Relaxed structures from a DFT study of an O vacancy near the interface of amorphous HfO2 on amorphous InGa3Zn2O8

They can include metastable forms and reference structures, such as a clean host or a free molecule. Learned potentials proposed many of the starting structures, and made any amorphous part.

A reaction's end (Ga30H2Hf40In10O159Zn20, charge +2), relaxed in r2SCAN:
261
Lattice="11 0 0 0 11 0 0 0 25.96" pbc="T T T"
O 6.38 8.348 0
Ga 0.924 4.841 0.2
O 0.671 1.301 0.324
Ga 1.859 9.329 0.541
O 4.317 10.975 0.64
O 4.555 5.723 0.702
O 0.68 7.941 0.756
O 10.306 5.812 0.934
O 3.509 8.451 0.89
Zn 4.789 1.876 0.986
In 9.756 2.443 1.078
O 7.703 9.954 1.348
O 1.864 5.472 1.704
O 7.203 5.859 1.706
Zn 7.299 0.851 1.75
Zn 7.102 7.954 1.812
In 9.787 9.82 1.854
O 1.025 10.325 1.909
Ga 1.402 1.267 2.1
O 6.234 2.608 2.137
Zn 5.736 4.565 2.088
Ga 4.519 9.764 2.089
O 3.159 1.999 2.152
Ga 0.525 6.749 2.273
O 9.077 7.766 2.325
O 0.588 3.004 2.351
In 3.479 6.756 2.443
O 9.342 0.869 2.468
O 8.9 3.709 2.544
Ga 8.909 5.592 2.534
Zn 2.655 3.805 2.701
O 5.233 8.062 2.855
O 5.763 0.046 2.985
O 1.71 7.852 3.15
O 4.249 4.894 3.366
O 3.336 10.154 3.455
Zn 7.568 2.852 3.637
O 10.596 5.769 3.554
Zn 4.048 0.993 3.691
Ga 1.501 9.659 3.723
Ga 0.16 4.035 3.861
O 1.152 0.738 4.037
O 10.276 9.636 3.999
O 8.166 6.034 4.287
In 10.05 0.785 4.503
In 9.033 7.939 4.488
Ga 6.712 10.631 4.487
O 1.891 4.223 4.552
Ga 5.416 7.879 4.714
O 7.075 8.867 4.687
O 7.97 0.968 4.936
O 3.445 6.885 4.862
O 10.207 2.947 5.003
O 6.596 3.543 5.099
Ga 3.446 5.038 5.144
O 3.668 1.99 5.224
Ga 7.178 5.188 5.539
O 1.583 9.317 5.582
O 5.856 6.429 5.711
O 5.815 0.199 5.995
In 1.873 1.308 5.969
Zn 5.035 2.906 6.144
Ga 2.707 8.008 6.096
O 4.516 8.684 6.35
O 10.76 0.322 6.535
O 9.656 7.898 6.47
Zn 10.956 9.307 6.636
Ga 7.372 1.11 6.766
Ga 10.356 3.382 6.777
O 4.034 4.521 6.832
Ga 4.658 10.374 7.134
O 0.995 2.684 7.272
O 10.41 5.132 7.276
O 7.827 5.199 7.294
O 2.96 0.07 7.37
Zn 5.56 7.203 7.409
O 8.996 2.298 7.535
O 6.208 2.303 7.582
Ga 9.017 6.614 7.622
O 1.934 7.418 7.66
O 8.203 10.727 7.773
Ga 9.835 0.584 8.158
Zn 0.843 5.868 8.17
O 7.286 7.634 8.277
O 0.262 9.819 8.64
In 7.604 3.585 8.655
O 5.66 10.401 8.685
Ga 4.125 4.663 8.751
Ga 2.066 10.359 8.826
O 4.442 6.64 8.884
Ga 7.34 9.413 8.879
Zn 1.661 2.644 8.997
Zn 5.309 1.6 9.225
O 3.651 2.896 9.195
O 10.06 6.904 9.222
Ga 2.729 7.406 9.405
O 3.344 9.188 9.442
O 2.248 5.479 9.527
O 5.919 4.586 9.598
O 1.839 0.771 9.947
O 9.806 0.99 9.972
Ga 10.595 8.676 9.996
O 7.074 2.018 10.053
In 6.236 6.609 10.168
O 8.809 9.32 10.158
O 8.703 4.192 10.466
O 6.264 8.794 10.547
O 1.239 7.864 10.59
Ga 4.718 9.928 10.563
O 0.953 3.17 10.704
Ga 9.414 5.9 10.697
O 4.682 0.749 10.85
Ga 8.228 0.907 10.946
Zn 0.363 0.407 11.072
In 3.104 2.018 11.262
Ga 1.672 4.86 11.252
O 8.02 6.874 11.298
Zn 7.043 3.443 11.516
O 10.887 5.392 11.642
Ga 7.803 8.781 11.73
O 3.255 4.035 11.773
O 5.008 6.505 11.852
O 10.934 9.582 11.862
In 10.114 3.17 11.981
O 4.168 9.335 12.231
O 7.573 10.665 12.162
O 8.211 2.076 12.452
Ga 0.995 8.068 12.504
Ga 4.544 4.945 12.603
O 10.726 1.229 12.677
O 1.977 6.366 12.82
Zn 5.426 8.055 12.926
O 2.5 1.079 13.009
O 5.874 3.717 12.972
O 0.879 3.639 13.385
O 10.405 7.409 13.409
Zn 10.204 10.459 13.428
O 7.312 8.32 13.494
Zn 3.221 10.319 13.477
O 9.359 4.414 13.63
Hf 0.123 5.517 13.815
Hf 7.256 0.804 13.931
O 1.903 8.646 14.114
Hf 1.083 1.855 14.206
O 4.307 5.273 14.443
Zn 8.755 7.351 14.447
Hf 3.042 6.926 14.657
O 8.704 10.796 14.71
O 4.804 7.97 14.77
H 4.669 2.037 14.918
H 3.962 2.288 15.135
O 7.347 2.542 15.054
Hf 5.899 4.077 15.076
O 0.38 10.894 15.055
O 5.926 10.759 15.177
O 10.186 2.203 15.294
O 1.608 5.663 15.283
O 3.135 10.63 15.353
O 7.291 5.328 15.538
Hf 9.066 3.903 15.607
O 10.06 5.743 15.643
O 2.258 2.476 15.69
Hf 6.187 8.682 15.963
O 8.086 8.099 16.128
Hf 1.536 9.561 16.218
Hf 9.744 0.53 16.301
O 2.718 7.772 16.576
Hf 4.473 0.275 16.709
O 0.019 8.008 16.662
O 5.469 3.959 17.013
Hf 0.64 6.076 16.99
O 0.111 3.901 17.081
O 5.593 7.187 17.33
Hf 1.969 3.081 17.498
O 10.916 10.358 17.489
O 8.477 4.203 17.556
O 5.255 9.628 17.587
O 6.095 1.166 17.68
Hf 9.348 8.493 17.748
Hf 6.942 5.656 17.752
O 2.755 10.274 17.757
O 9.547 1.704 17.934
O 8.413 10.312 17.892
O 3.647 1.867 17.951
O 2.278 5.039 17.974
Hf 3.776 8.088 18.381
O 8.316 6.919 18.615
O 1.146 1.669 18.65
Hf 5.429 2.871 18.775
Hf 10.052 3.562 18.828
O 10.783 5.817 18.846
O 1.758 7.694 19.063
Hf 10.198 0.294 19.285
Hf 6.732 0.157 19.382
O 6.138 4.835 19.362
Hf 2.814 0.501 19.476
O 3.929 6.491 19.597
O 10.168 8.576 19.593
O 7.098 2.176 19.818
Hf 1.824 5.742 19.884
O 4.828 0.952 20.024
O 3.574 9.459 20.022
O 0.851 3.917 20.139
O 8.875 4.514 20.139
O 0.972 10.716 20.192
O 10.018 2.058 20.429
O 4.317 3.438 20.402
Hf 9.503 6.453 20.424
O 8.522 10.958 20.388
Hf 0.984 8.767 20.647
O 6.327 9.779 20.922
Hf 4.802 5.335 21.131
O 2.482 1.67 21.168
O 0.424 6.767 21.27
O 8.181 7.673 21.34
Hf 7.751 3.306 21.383
Hf 0.669 2.393 21.506
O 2.725 5.611 21.682
Hf 4.532 9.065 21.836
Hf 8.25 9.615 21.903
Hf 4.33 2.05 22.044
O 6.677 4.896 21.956
O 5.404 7.183 21.971
O 10.399 9.497 21.999
O 2.41 8.411 22.111
O 9.153 5.574 22.37
O 6.339 2.152 22.505
O 4.315 10.976 22.503
O 4.306 3.998 22.884
Hf 7.305 6.652 22.931
O 8.794 2.804 23.012
O 0.542 3.544 23.095
Hf 1.719 6.743 23.091
O 0.519 0.967 23.187
O 7.306 8.675 23.525
O 8.79 10.742 23.574
Hf 10.803 10.186 23.824
Hf 9.696 4.425 23.94
O 3.245 1.717 24.021
O 0.406 8.194 23.955
O 4.372 8.918 23.997
Hf 7.171 2.176 24.445
O 3.191 6.357 24.373
O 0.388 5.786 24.507
O 5.879 5.957 24.451
Hf 3.981 10.847 24.544
Hf 1.329 2.2 24.645
O 6.128 0.285 24.673
O 8.611 6.435 24.654
Hf 4.212 4.475 24.797
O 1.952 10.262 24.923
O 8.096 3.883 25.145
Hf 7.564 9.961 25.191
O 5.475 2.981 25.391
Hf 10.266 7.355 25.399
Hf 4.713 7.457 25.354
O 10.745 3.482 25.518
O 2.392 3.835 25.461
O 9.689 9.389 25.57
Zn 7.262 5.476 25.814
O 8.248 1.225 25.904

A reaction's end (Ga30H2Hf40In10O159Zn20, charge +2), relaxed in r2SCAN:
261
Lattice="11 0 0 0 11 0 0 0 25.96" pbc="T T T"
Ga 0.923 4.815 0.207
O 0.684 1.301 0.323
Ga 1.855 9.329 0.538
O 4.298 10.976 0.642
O 4.553 5.714 0.725
O 0.658 7.955 0.761
O 10.313 5.797 0.932
O 3.503 8.447 0.897
Zn 4.787 1.871 0.997
In 9.746 2.45 1.069
O 7.709 9.944 1.334
Zn 7.302 0.844 1.734
O 1.869 5.476 1.699
O 7.207 5.862 1.71
Zn 7.109 7.956 1.805
In 9.796 9.82 1.834
O 1.033 10.334 1.904
Ga 1.408 1.28 2.097
O 6.237 2.617 2.133
Zn 5.73 4.573 2.091
Ga 4.516 9.77 2.09
O 3.164 2.011 2.166
O 0.59 3.02 2.335
Ga 0.525 6.751 2.267
O 9.088 7.768 2.319
O 9.347 0.869 2.45
Ga 8.911 5.596 2.541
In 3.478 6.767 2.457
O 8.902 3.711 2.55
Zn 2.67 3.819 2.712
O 5.24 8.074 2.857
O 5.766 0.056 2.974
O 1.705 7.856 3.152
O 4.254 4.915 3.387
O 3.338 10.156 3.461
Zn 7.557 2.857 3.635
O 10.598 5.776 3.553
Zn 4.039 0.994 3.707
Ga 1.496 9.668 3.717
Ga 0.17 4.045 3.853
O 1.157 0.757 4.029
O 10.289 9.652 3.982
O 8.171 6.059 4.289
In 10.056 0.804 4.484
In 9.051 7.96 4.481
Ga 6.725 10.656 4.476
O 1.897 4.246 4.555
Ga 5.431 7.906 4.717
O 7.09 8.894 4.688
O 7.976 1.006 4.913
O 3.446 6.92 4.874
O 10.237 2.959 5.008
O 6.591 3.568 5.099
O 3.656 1.987 5.245
Ga 3.442 5.074 5.157
Ga 7.177 5.212 5.534
O 1.597 9.359 5.582
O 5.854 6.452 5.715
O 5.823 0.245 5.972
In 1.858 1.301 5.984
Zn 5.018 2.936 6.141
Ga 2.728 8.059 6.104
O 4.537 8.724 6.355
O 10.763 0.341 6.519
O 9.687 7.931 6.46
Ga 7.373 1.171 6.744
Zn 10.984 9.336 6.658
Ga 10.379 3.423 6.777
O 4.026 4.553 6.845
Ga 4.678 10.424 7.125
O 0.981 2.665 7.314
O 7.841 5.242 7.285
O 10.436 5.171 7.268
O 2.972 0.086 7.397
Zn 5.584 7.232 7.416
O 8.996 2.351 7.519
O 6.206 2.352 7.574
Ga 9.02 6.666 7.614
O 1.958 7.485 7.678
O 8.213 10.793 7.752
Ga 9.844 0.654 8.129
Zn 0.854 5.929 8.172
O 7.313 7.693 8.24
In 7.595 3.642 8.644
O 0.314 9.863 8.653
O 5.675 10.485 8.669
Ga 4.13 4.697 8.765
Ga 7.334 9.472 8.832
O 4.459 6.688 8.898
Ga 2.115 10.396 8.881
Zn 1.697 2.668 9.021
Zn 5.311 1.62 9.225
O 3.671 2.927 9.215
O 10.094 6.941 9.202
Ga 2.754 7.454 9.416
O 2.27 5.524 9.525
O 5.923 4.644 9.616
O 3.376 9.231 9.55
O 1.879 0.804 10.011
O 9.838 1.052 9.95
O 7.07 2.091 10.04
Ga 10.617 8.705 9.973
O 8.838 9.377 10.098
In 6.215 6.659 10.211
O 8.733 4.223 10.443
O 6.267 8.837 10.497
O 1.253 7.901 10.597
O 0.996 3.215 10.73
Ga 9.443 5.926 10.675
Ga 4.745 9.973 10.672
O 4.705 0.8 10.884
Ga 8.239 0.977 10.886
Zn 0.356 0.418 11.061
O 8.049 6.917 11.233
In 3.132 2.063 11.326
Ga 1.709 4.925 11.264
Zn 7.078 3.496 11.527
O 10.916 5.444 11.637
Ga 7.828 8.841 11.63
O 3.299 4.099 11.767
In 10.153 3.209 11.947
O 10.934 9.608 11.872
O 5.065 6.594 11.961
O 7.523 10.738 12.05
O 8.278 2.109 12.416
O 4.301 9.454 12.392
Ga 1.033 8.095 12.507
Ga 4.587 4.997 12.626
O 10.803 1.257 12.702
O 2.006 6.398 12.819
O 5.88 3.719 12.973
O 2.572 1.162 13.134
Zn 5.52 8.128 13.105
O 0.896 3.668 13.394
O 7.423 8.437 13.377
Zn 10.227 10.489 13.433
O 9.342 4.485 13.546
O 10.472 7.452 13.46
Zn 3.23 10.355 13.631
Hf 7.204 0.801 13.829
Hf 0.146 5.544 13.833
O 1.952 8.697 14.103
Hf 1.072 1.904 14.227
Zn 8.788 7.513 14.357
O 4.28 5.242 14.473
O 8.688 10.841 14.636
Hf 3.099 6.967 14.682
O 4.889 7.987 14.939
O 7.351 2.484 15.005
Hf 5.731 3.898 15.104
O 5.978 10.738 15.133
H 4.636 2.127 15.201
O 0.347 10.972 15.154
O 10.193 2.327 15.281
O 1.624 5.723 15.278
H 3.187 2.562 15.546
Hf 8.901 3.985 15.467
O 7.161 5.186 15.548
O 3.026 10.694 15.537
O 10.109 5.64 15.662
O 2.243 2.686 15.795
O 8.062 7.877 16.082
Hf 9.669 0.668 16.201
Hf 6.236 8.732 16.277
Hf 1.424 9.487 16.274
Hf 4.618 0.47 16.486
O 2.665 7.744 16.572
O 10.957 7.957 16.71
Hf 0.658 6.042 17.017
O 5.413 3.945 17.09
O 0.208 3.829 17.175
O 8.466 4.175 17.511
O 5.578 7.235 17.514
O 10.421 10.27 17.497
O 4.923 9.751 17.569
O 6.136 1.18 17.676
Hf 6.865 5.577 17.741
Hf 1.948 3.103 17.833
Hf 9.185 8.413 17.767
O 7.612 9.756 17.816
O 9.404 1.641 17.937
O 3.599 1.776 17.94
O 2.328 5.089 17.987
O 2.308 9.993 17.951
Hf 3.672 8.096 18.404
O 1.06 1.459 18.598
O 8.277 6.785 18.63
Hf 5.428 2.805 18.829
Hf 9.953 3.534 18.762
O 10.783 5.704 18.885
O 1.711 7.608 19.104
Hf 6.696 0.03 19.325
Hf 10.321 0.332 19.288
Hf 2.842 0.338 19.445
O 6.152 4.758 19.405
O 10.134 8.407 19.582
O 3.897 6.472 19.662
O 7.1 2.104 19.847
O 1.072 3.723 19.928
Hf 1.838 5.698 19.92
O 4.822 0.91 20.01
O 3.61 9.419 20.042
O 8.878 4.46 20.161
O 8.563 10.796 20.182
O 0.963 10.654 20.297
O 10.032 2.063 20.43
O 4.26 3.406 20.396
Hf 9.48 6.41 20.417
Hf 0.905 8.685 20.66
O 6.315 9.757 20.951
O 2.49 1.564 21.112
Hf 4.791 5.298 21.147
O 0.411 6.678 21.304
O 8.146 7.638 21.333
Hf 7.723 3.267 21.382
Hf 0.705 2.336 21.488
O 2.709 5.537 21.727
Hf 4.52 9.01 21.868
Hf 8.225 9.583 21.863
Hf 4.316 1.991 22.024
O 6.665 4.863 21.978
O 5.39 7.14 22.003
O 10.355 9.426 21.993
O 2.398 8.357 22.088
O 9.134 5.557 22.38
O 6.317 2.114 22.512
O 4.312 10.933 22.509
O 4.305 3.947 22.886
Hf 7.297 6.626 22.938
O 8.774 2.779 23.013
O 0.545 3.525 23.04
Hf 1.718 6.705 23.103
O 0.508 0.943 23.164
O 7.302 8.656 23.511
O 8.772 10.729 23.53
Hf 10.78 10.157 23.801
Hf 9.685 4.399 23.926
O 3.228 1.687 23.994
O 0.408 8.175 23.952
O 4.348 8.889 24.015
Hf 7.159 2.158 24.442
O 3.192 6.33 24.389
O 0.382 5.761 24.507
O 5.873 5.927 24.468
Hf 3.972 10.827 24.546
Hf 1.324 2.178 24.632
O 6.119 0.265 24.679
O 8.604 6.423 24.663
Hf 4.212 4.45 24.786
O 1.94 10.254 24.914
O 8.097 3.864 25.148
Hf 7.561 9.942 25.17
O 5.468 2.959 25.394
Hf 10.265 7.334 25.392
Hf 4.71 7.428 25.375
O 10.745 3.461 25.494
O 2.387 3.808 25.452
O 9.684 9.38 25.54
Zn 7.266 5.455 25.823
O 8.251 1.211 25.892
O 6.377 8.338 25.952

A reaction's end (Ga30H2Hf40In10O159Zn20, charge +2), relaxed in r2SCAN:
261
Lattice="11 0 0 0 11 0 0 0 25.96" pbc="T T T"
Ga 0.897 4.834 0.217
O 0.652 1.307 0.35
Ga 1.839 9.336 0.543
O 4.29 10.976 0.649
O 4.543 5.724 0.719
O 0.633 7.971 0.769
O 10.286 5.814 0.949
O 3.486 8.45 0.896
Zn 4.773 1.875 0.991
In 9.735 2.44 1.081
O 7.697 9.952 1.334
Zn 7.283 0.846 1.731
O 1.851 5.486 1.706
O 7.192 5.868 1.713
Zn 7.098 7.963 1.799
In 9.785 9.828 1.839
O 1.025 10.336 1.915
Ga 1.4 1.279 2.112
O 6.225 2.607 2.14
Zn 5.733 4.566 2.1
Ga 4.505 9.763 2.091
O 3.156 2.009 2.167
Ga 0.514 6.762 2.275
O 9.078 7.783 2.314
O 0.59 3.022 2.356
O 9.335 0.868 2.466
O 8.892 3.712 2.544
Ga 8.908 5.593 2.523
In 3.471 6.761 2.452
Zn 2.655 3.819 2.709
O 5.23 8.068 2.855
O 5.761 0.045 2.979
O 1.705 7.855 3.156
O 4.25 4.902 3.379
O 3.335 10.154 3.467
Zn 7.566 2.842 3.63
O 10.591 5.783 3.562
Zn 4.05 0.995 3.692
Ga 1.496 9.661 3.724
Ga 0.171 4.054 3.864
O 1.157 0.745 4.042
O 10.291 9.646 3.995
O 8.166 6.055 4.271
In 10.062 0.795 4.501
In 9.054 7.947 4.476
Ga 6.727 10.633 4.47
O 1.899 4.248 4.563
Ga 5.432 7.881 4.71
O 7.09 8.87 4.682
O 7.983 0.976 4.921
O 3.45 6.902 4.871
O 10.223 2.956 4.998
O 6.602 3.556 5.088
O 3.674 1.972 5.24
Ga 3.455 5.055 5.158
Ga 7.191 5.199 5.518
O 1.602 9.336 5.591
O 5.857 6.425 5.705
O 5.842 0.201 5.985
In 1.889 1.259 5.982
Zn 5.043 2.912 6.129
Ga 2.734 8.034 6.108
O 4.549 8.685 6.362
O 10.782 0.331 6.546
O 9.692 7.905 6.455
Ga 7.395 1.111 6.749
Zn 10.975 9.322 6.651
Ga 10.414 3.392 6.765
O 4.059 4.531 6.846
Ga 4.699 10.379 7.131
O 1.044 2.682 7.263
O 10.457 5.137 7.273
O 7.863 5.223 7.266
O 2.998 0.046 7.387
Zn 5.598 7.201 7.408
O 9.046 2.308 7.516
O 6.239 2.321 7.553
Ga 9.061 6.63 7.614
O 2.003 7.439 7.692
O 8.242 10.745 7.759
Ga 9.864 0.612 8.175
Zn 0.881 5.901 8.173
O 7.324 7.648 8.253
In 7.662 3.595 8.583
O 0.336 9.804 8.637
O 5.694 10.439 8.681
Ga 4.16 4.657 8.764
O 4.502 6.626 8.911
Ga 7.39 9.429 8.854
Ga 2.128 10.333 8.852
Zn 1.691 2.627 8.987
Zn 5.361 1.583 9.205
O 3.703 2.885 9.193
O 10.156 6.907 9.194
Ga 2.787 7.406 9.438
O 2.299 5.477 9.534
O 3.411 9.187 9.526
O 6.006 4.586 9.642
O 1.881 0.76 9.945
O 9.857 0.993 9.993
O 7.141 2.014 9.977
Ga 10.671 8.694 10.006
O 8.885 9.293 10.096
In 6.273 6.643 10.186
O 8.826 4.173 10.406
O 6.364 8.843 10.517
O 1.302 7.874 10.63
Ga 4.807 9.944 10.607
O 1.022 3.134 10.716
Ga 9.517 5.889 10.655
O 4.77 0.781 10.89
Ga 8.267 0.981 10.973
Zn 0.433 0.434 11.133
In 3.132 2.01 11.236
Ga 1.72 4.821 11.249
O 8.093 6.834 11.216
Zn 7.106 3.564 11.318
O 10.967 5.387 11.643
O 3.345 4.042 11.747
Ga 7.917 8.755 11.661
O 5.109 6.623 11.927
O 10.946 9.602 11.873
In 10.131 3.199 12.034
O 7.86 10.665 12.219
O 4.4 9.395 12.324
O 8.056 2.159 12.462
Ga 1.039 8.091 12.53
Ga 4.429 5.141 12.632
O 10.665 1.253 12.705
O 5.901 3.885 12.813
O 2.116 6.353 12.848
O 2.433 1.004 12.909
H 5.495 2.996 12.905
Zn 5.603 8.11 13.135
Zn 9.775 10.542 13.173
O 0.97 3.64 13.368
O 10.502 7.383 13.386
O 7.518 8.306 13.399
Zn 3.312 10.347 13.453
O 9.426 4.468 13.637
Hf 0.23 5.521 13.838
Hf 7.088 0.923 14.022
O 1.956 8.631 14.132
Hf 1.144 1.847 14.21
H 5.262 2.006 14.228
O 4.351 5.244 14.48
Zn 8.856 7.357 14.453
Hf 3.145 6.972 14.737
O 8.613 10.883 14.78
O 4.922 7.982 14.951
O 0.399 0.006 15.203
O 10.288 2.35 15.236
O 7.491 2.546 15.151
Hf 5.846 3.944 15.175
O 1.662 5.705 15.337
O 3.118 10.591 15.306
O 5.913 10.731 15.312
Hf 9.102 4.011 15.643
O 7.237 5.226 15.581
O 10.107 5.828 15.637
O 2.342 2.416 15.693
O 8.071 7.926 16.119
Hf 1.493 9.545 16.143
Hf 9.734 0.717 16.182
Hf 6.266 8.815 16.291
O 2.695 7.761 16.617
Hf 4.325 0.347 16.687
O 10.998 8.085 16.697
O 5.364 3.901 17.04
Hf 0.676 6.179 17.04
O 0.076 3.949 17.057
Hf 1.907 3.087 17.458
O 5.564 7.247 17.524
O 8.471 4.26 17.585
O 10.32 10.333 17.572
O 5.974 1.17 17.675
O 4.926 9.711 17.69
O 2.454 10.408 17.704
Hf 6.903 5.646 17.785
Hf 9.183 8.492 17.782
O 9.392 1.753 17.904
O 7.551 9.751 17.866
O 3.533 1.879 18.039
O 2.27 5.008 18.004
Hf 3.72 8.036 18.432
O 0.958 1.714 18.62
O 8.256 6.852 18.664
Hf 5.36 2.823 18.835
Hf 10.022 3.612 18.83
O 10.755 5.757 18.851
O 1.697 7.607 19.03
Hf 6.6 0.026 19.309
Hf 10.213 0.447 19.286
O 6.095 4.777 19.374
Hf 2.743 0.481 19.494
O 10.142 8.396 19.589
O 3.885 6.461 19.669
O 7.024 2.094 19.831
Hf 1.801 5.685 19.929
O 3.424 9.446 20.018
O 4.728 0.92 20.052
O 0.812 3.899 20.185
O 8.834 4.511 20.168
O 0.896 10.7 20.174
O 8.494 10.812 20.162
Hf 9.478 6.453 20.434
O 9.897 2.119 20.492
O 4.258 3.421 20.45
Hf 0.931 8.728 20.608
O 6.246 9.763 20.945
O 2.394 1.663 21.169
Hf 4.782 5.306 21.182
Hf 7.716 3.248 21.35
O 0.418 6.735 21.285
O 8.118 7.665 21.327
Hf 0.594 2.408 21.555
O 2.695 5.574 21.733
Hf 8.193 9.606 21.848
Hf 4.446 9.035 21.857
O 6.673 4.876 21.964
O 5.36 7.171 22
O 10.348 9.479 21.959
Hf 4.276 2.021 22.052
O 2.358 8.391 22.109
O 9.152 5.619 22.404
O 6.288 2.132 22.513
O 4.237 10.95 22.507
O 4.288 3.979 22.913
Hf 7.284 6.646 22.937
O 8.751 2.815 23.016
O 0.518 3.557 23.131
Hf 1.679 6.728 23.104
O 0.464 0.971 23.208
O 7.298 8.67 23.513
O 8.741 10.746 23.515
Hf 10.743 10.171 23.787
O 0.358 8.189 23.946
O 3.209 1.707 24.028
Hf 9.652 4.431 23.953
O 4.335 8.907 23.998
Hf 7.135 2.179 24.44
O 3.157 6.352 24.396
O 0.358 5.789 24.534
O 5.849 5.951 24.459
Hf 3.946 10.84 24.553
O 6.092 0.282 24.67
Hf 1.3 2.192 24.666
O 8.574 6.435 24.683
Hf 4.181 4.472 24.815
O 1.926 10.262 24.923
O 8.062 3.879 25.159
Hf 7.538 9.962 25.168
O 5.446 2.977 25.405
Hf 4.688 7.448 25.36
Hf 10.232 7.359 25.404
O 10.713 3.481 25.527
O 2.364 3.822 25.483
O 9.658 9.404 25.538
Zn 7.223 5.47 25.824
O 8.227 1.218 25.887
O 6.351 8.36 25.952
